Relaxed structures: Pnma GaO2H(100) on Fm-3m Mg2Si(111)

5 cells of GaO2H(100) on 4 of Mg2Si(111), with [001] along [10-1]; the film is strained by +4.3% and −0.2% in the plane and −1.5% along its normal. The learned potential PET-MAD placed the film on the substrate, for up to three pairs of terminations. DFT then relaxed up to 6 Å on each side of the interface, with the rest of the substrate held and the rest of the film rigid, and the same atoms of each slab alone.

The interface (40 Ga, 40 H, 56 Mg, 80 O and 28 Si atoms), relaxed in r2SCAN+rVV10:
244
Lattice="4.4702 0 0 0 15.4852 0 0 0 57.6" pbc="T T F"
Mg 0 2.584 6.667
Mg 2.235 6.455 6.667
Mg 0 10.326 6.667
Mg 2.235 14.197 6.667
Si 0 0.001 7.346
Si 2.235 3.872 7.346
Si 0 7.744 7.346
Si 2.235 11.615 7.346
Mg 2.236 1.291 8.337
Mg 0.001 5.162 8.337
Mg 2.236 9.034 8.337
Mg 0.001 12.905 8.337
Mg 0.001 0.001 10.116
Mg 2.236 3.872 10.116
Mg 0.001 7.743 10.116
Mg 2.236 11.614 10.116
Si 2.236 1.291 11.049
Si 0.001 5.162 11.049
Si 2.236 9.034 11.049
Si 0.001 12.905 11.049
Mg 0 2.581 11.945
Mg 2.235 6.452 11.945
Mg 0 10.323 11.945
Mg 2.235 14.195 11.945
Mg 2.235 1.29 13.77
Mg 0 5.162 13.77
Mg 2.235 9.033 13.77
Mg 0 12.904 13.77
Si 0 2.581 14.683
Si 2.235 6.452 14.683
Si 0 10.323 14.683
Si 2.235 14.195 14.683
Mg 0 0 15.595
Mg 2.235 3.871 15.595
Mg 0 7.743 15.595
Mg 2.235 11.614 15.595
Mg 0 2.581 17.42
Mg 2.235 6.452 17.42
Mg 0 10.323 17.42
Mg 2.235 14.195 17.42
Si 0 0 18.332
Si 2.235 3.871 18.332
Si 0 7.743 18.332
Si 2.235 11.614 18.332
Mg 2.235 1.29 19.245
Mg 0 5.162 19.245
Mg 2.235 9.033 19.245
Mg 0 12.904 19.245
Mg 0 0 21.07
Mg 2.235 3.871 21.07
Mg 0 7.743 21.07
Mg 2.235 11.614 21.07
Si 2.235 1.29 21.982
Si 0 5.162 21.982
Si 2.235 9.033 21.982
Si 0 12.904 21.982
Mg 0 2.581 22.895
Mg 2.235 6.452 22.895
Mg 0 10.323 22.895
Mg 2.235 14.195 22.895
Mg 2.235 1.29 24.72
Mg 0 5.162 24.72
Mg 2.235 9.033 24.72
Mg 0 12.904 24.72
Si 2.243 6.446 25.62
Si 4.457 10.317 25.593
Si 2.26 14.196 25.636
Si 4.455 2.572 25.669
Mg 2.211 11.603 26.528
Mg 2.209 3.856 26.62
Mg 0.013 7.738 26.559
Mg 0.047 15.478 26.619
Mg 4.443 10.303 28.334
Mg 2.236 6.489 28.372
Mg 2.309 14.173 28.405
Mg 4.445 2.517 28.534
Si 2.177 11.556 29.205
Si 2.161 3.899 29.328
Si 0.041 7.782 29.287
Si 0.134 15.419 29.378
Mg 4.407 5.232 30.14
Mg 2.301 8.995 30.239
Mg 4.469 12.818 30.198
Mg 2.443 0.864 30.662
H 2.834 11.707 31.426
H 2.756 3.12 31.512
H 2.53 5.188 31.614
O 3.409 5.49 31.929
O 3.575 12.146 31.92
O 2.825 2.31 32.076
O 2.536 9.099 32.264
O 2.529 15.053 32.287
H 1.731 9.442 32.697
H 1.657 15.147 32.7
Ga 3.747 2.408 33.635
Ga 3.695 8.627 33.628
Ga 3.787 5.518 33.698
Ga 3.841 11.736 33.655
Ga 3.689 14.812 33.682
O 0.258 0.854 34.005
O 0.254 3.942 34.045
O 0.241 7.106 34.004
O 0.304 10.14 33.982
O 0.275 13.327 34.065
O 2.453 5.518 35.021
O 2.494 11.716 34.995
O 2.5 2.404 35.073
O 2.505 8.617 35.099
O 2.498 14.823 35.138
Ga 1.413 0.878 35.593
Ga 1.439 3.949 35.573
Ga 1.419 7.083 35.575
Ga 1.445 10.164 35.58
Ga 1.447 13.275 35.591
H 3.81 2.416 36.164
H 3.804 5.52 36.206
H 3.813 8.616 36.169
H 3.825 11.712 36.162
H 3.804 14.821 36.2
O 0.294 2.417 36.438
O 0.292 5.525 36.434
O 0.298 8.623 36.439
O 0.308 11.71 36.423
O 0.292 14.827 36.459
O 2.049 0.879 37.5
O 2.049 3.976 37.5
O 2.049 7.073 37.5
O 2.049 10.17 37.5
O 2.049 13.267 37.5
H 2.992 0.856 37.832
H 2.992 3.953 37.832
H 2.992 7.05 37.832
H 2.992 10.147 37.832
H 2.992 13.244 37.832
Ga 0.91 2.43 38.356
Ga 0.91 5.527 38.356
Ga 0.91 8.624 38.356
Ga 0.91 11.721 38.356
Ga 0.91 14.818 38.356
O 4.293 0.887 38.852
O 4.293 3.984 38.852
O 4.293 7.081 38.852
O 4.293 10.178 38.852
O 4.293 13.275 38.852
O 2.061 2.433 39.897
O 2.061 5.53 39.897
O 2.061 8.627 39.897
O 2.061 11.724 39.897
O 2.061 14.821 39.897
Ga 3.147 0.88 40.397
Ga 3.147 3.978 40.397
Ga 3.147 7.075 40.397
Ga 3.147 10.172 40.397
Ga 3.147 13.269 40.397
H 0.756 2.399 40.929
H 0.756 5.496 40.929
H 0.756 8.593 40.929
H 0.756 11.69 40.929
H 0.756 14.787 40.929
O 4.284 2.426 41.261
O 4.284 5.523 41.261
O 4.284 8.62 41.261
O 4.284 11.717 41.261
O 4.284 14.814 41.261
O 2.533 0.884 42.304
O 2.533 3.981 42.304
O 2.533 7.078 42.304
O 2.533 10.175 42.304
O 2.533 13.272 42.304
H 1.591 0.918 42.636
H 1.591 4.015 42.636
H 1.591 7.112 42.636
H 1.591 10.209 42.636
H 1.591 13.306 42.636
Ga 3.669 2.429 43.169
Ga 3.669 5.526 43.169
Ga 3.669 8.623 43.169
Ga 3.669 11.72 43.169
Ga 3.669 14.817 43.169
O 0.285 0.875 43.669
O 0.285 3.972 43.669
O 0.285 7.069 43.669
O 0.285 10.166 43.669
O 0.285 13.263 43.669
O 2.519 2.418 44.713
O 2.519 5.515 44.713
O 2.519 8.612 44.713
O 2.519 11.71 44.713
O 2.519 14.806 44.713
Ga 1.436 0.876 45.211
Ga 1.436 3.973 45.211
Ga 1.436 7.07 45.211
Ga 1.436 10.167 45.211
Ga 1.436 13.264 45.211
H 3.829 2.448 45.736
H 3.829 5.545 45.736
H 3.829 8.643 45.736
H 3.829 11.739 45.736
H 3.829 14.837 45.736
O 0.3 2.422 46.07
O 0.3 5.519 46.07
O 0.3 8.616 46.07
O 0.3 11.713 46.07
O 0.3 14.81 46.07
O 2.043 0.881 47.12
O 2.043 3.978 47.12
O 2.043 7.075 47.12
O 2.043 10.172 47.12
O 2.043 13.269 47.12
H 2.994 0.881 47.424
H 2.994 3.978 47.424
H 2.994 7.075 47.424
H 2.994 10.172 47.424
H 2.994 13.269 47.424
Ga 0.911 2.43 47.986
Ga 0.911 5.527 47.986
Ga 0.911 8.625 47.986
Ga 0.911 11.722 47.986
Ga 0.911 14.819 47.986
O 4.282 0.881 48.433
O 4.282 3.978 48.433
O 4.282 7.075 48.433
O 4.282 10.172 48.433
O 4.282 13.269 48.433
O 1.988 2.429 49.561
O 1.988 5.526 49.561
O 1.988 8.623 49.561
O 1.988 11.721 49.561
O 1.988 14.818 49.561
Ga 3.169 0.88 49.954
Ga 3.169 3.977 49.954
Ga 3.169 7.074 49.954
Ga 3.169 10.171 49.954
Ga 3.169 13.268 49.954
H 0.469 2.427 50.828
H 0.469 5.525 50.828
H 0.469 8.621 50.828
H 0.469 11.719 50.828
H 0.469 14.816 50.828
O 3.97 2.429 50.945
O 3.97 5.526 50.945
O 3.97 8.623 50.945
O 3.97 11.72 50.945
O 3.97 14.817 50.945

The strained slab of Pnma GaO2H(100) alone (40 Ga, 40 H and 80 O atoms), relaxed in r2SCAN+rVV10:
160
Lattice="4.4702 0 0 0 15.4852 0 0 0 32" pbc="T T F"
O 2.836 3.967 6.85
O 2.832 0.868 6.851
O 2.834 7.063 6.85
O 2.83 10.161 6.851
O 2.826 13.258 6.854
H 1.863 0.87 6.964
H 1.867 3.968 6.964
H 1.865 7.065 6.964
H 1.861 10.161 6.964
H 1.857 13.258 6.966
Ga 3.637 2.417 7.833
Ga 3.637 5.515 7.833
Ga 3.636 8.612 7.833
Ga 3.636 11.709 7.833
Ga 3.637 14.805 7.833
O 0.347 0.868 8.238
O 0.346 3.966 8.237
O 0.346 7.064 8.237
O 0.346 10.161 8.238
O 0.348 13.257 8.236
O 2.529 2.417 9.355
O 2.529 5.516 9.354
O 2.529 8.612 9.355
O 2.527 11.707 9.353
O 2.527 14.805 9.352
Ga 1.434 0.869 9.802
Ga 1.435 3.967 9.801
Ga 1.434 7.064 9.802
Ga 1.433 10.159 9.803
Ga 1.433 13.257 9.802
H 3.821 2.418 10.374
H 3.819 5.512 10.371
H 3.818 8.61 10.376
H 3.817 11.708 10.373
H 3.817 14.804 10.372
O 0.305 2.419 10.668
O 0.301 5.515 10.667
O 0.302 8.611 10.669
O 0.3 11.709 10.668
O 0.3 14.806 10.667
O 2.053 0.873 11.716
O 2.053 3.97 11.716
O 2.053 7.067 11.716
O 2.053 10.164 11.716
O 2.053 13.261 11.716
H 2.995 0.85 12.048
H 2.995 3.947 12.048
H 2.995 7.045 12.048
H 2.995 10.142 12.048
H 2.995 13.239 12.048
Ga 0.914 2.425 12.572
Ga 0.914 5.522 12.572
Ga 0.914 8.619 12.572
Ga 0.914 11.716 12.572
Ga 0.914 14.813 12.572
O 4.296 0.881 13.068
O 4.296 3.978 13.068
O 4.296 7.075 13.068
O 4.296 10.172 13.068
O 4.296 13.269 13.068
O 2.065 2.428 14.113
O 2.065 5.525 14.113
O 2.065 8.622 14.113
O 2.065 11.719 14.113
O 2.065 14.816 14.113
Ga 3.15 0.875 14.613
Ga 3.15 3.972 14.613
Ga 3.15 7.069 14.613
Ga 3.15 10.166 14.613
Ga 3.15 13.263 14.613
H 0.76 2.394 15.145
H 0.76 5.491 15.145
H 0.76 8.588 15.145
H 0.76 11.685 15.145
H 0.76 14.782 15.145
O 4.287 2.42 15.477
O 4.287 5.517 15.477
O 4.287 8.614 15.477
O 4.287 11.711 15.477
O 4.287 14.808 15.477
O 2.536 0.879 16.521
O 2.536 3.976 16.521
O 2.536 7.073 16.521
O 2.536 10.17 16.521
O 2.536 13.267 16.521
H 1.594 0.912 16.852
H 1.594 4.009 16.852
H 1.594 7.106 16.852
H 1.594 10.203 16.852
H 1.594 13.3 16.852
Ga 3.672 2.423 17.385
Ga 3.672 5.52 17.385
Ga 3.672 8.617 17.385
Ga 3.672 11.714 17.385
Ga 3.672 14.811 17.385
O 0.288 0.869 17.885
O 0.288 3.966 17.885
O 0.288 7.063 17.885
O 0.288 10.16 17.885
O 0.288 13.257 17.885
O 2.522 2.413 18.929
O 2.522 5.51 18.929
O 2.522 8.607 18.929
O 2.522 11.704 18.929
O 2.522 14.801 18.929
Ga 1.439 0.87 19.427
Ga 1.439 3.967 19.427
Ga 1.439 7.064 19.427
Ga 1.439 10.161 19.427
Ga 1.439 13.258 19.427
H 3.833 2.443 19.953
H 3.833 5.54 19.953
H 3.833 8.637 19.953
H 3.833 11.734 19.953
H 3.833 14.831 19.953
O 0.303 2.417 20.286
O 0.303 5.514 20.286
O 0.303 8.611 20.286
O 0.303 11.708 20.286
O 0.303 14.805 20.286
O 2.047 0.876 21.337
O 2.047 3.973 21.337
O 2.047 7.07 21.337
O 2.047 10.167 21.337
O 2.047 13.264 21.337
H 2.997 0.876 21.64
H 2.997 3.973 21.64
H 2.997 7.07 21.64
H 2.997 10.167 21.64
H 2.997 13.264 21.64
Ga 0.915 2.425 22.202
Ga 0.915 5.522 22.202
Ga 0.915 8.619 22.202
Ga 0.915 11.716 22.202
Ga 0.915 14.813 22.202
O 4.285 0.876 22.649
O 4.285 3.973 22.649
O 4.285 7.07 22.649
O 4.285 10.167 22.649
O 4.285 13.264 22.649
O 1.991 2.424 23.777
O 1.991 5.521 23.777
O 1.991 8.618 23.777
O 1.991 11.715 23.777
O 1.991 14.812 23.777
Ga 3.173 0.875 24.17
Ga 3.173 3.972 24.17
Ga 3.173 7.069 24.17
Ga 3.173 10.166 24.17
Ga 3.173 13.263 24.17
H 0.472 2.422 25.045
H 0.472 5.519 25.045
H 0.472 8.616 25.045
H 0.472 11.713 25.045
H 0.472 14.81 25.045
O 3.973 2.423 25.161
O 3.973 5.52 25.161
O 3.973 8.617 25.161
O 3.973 11.714 25.161
O 3.973 14.811 25.161
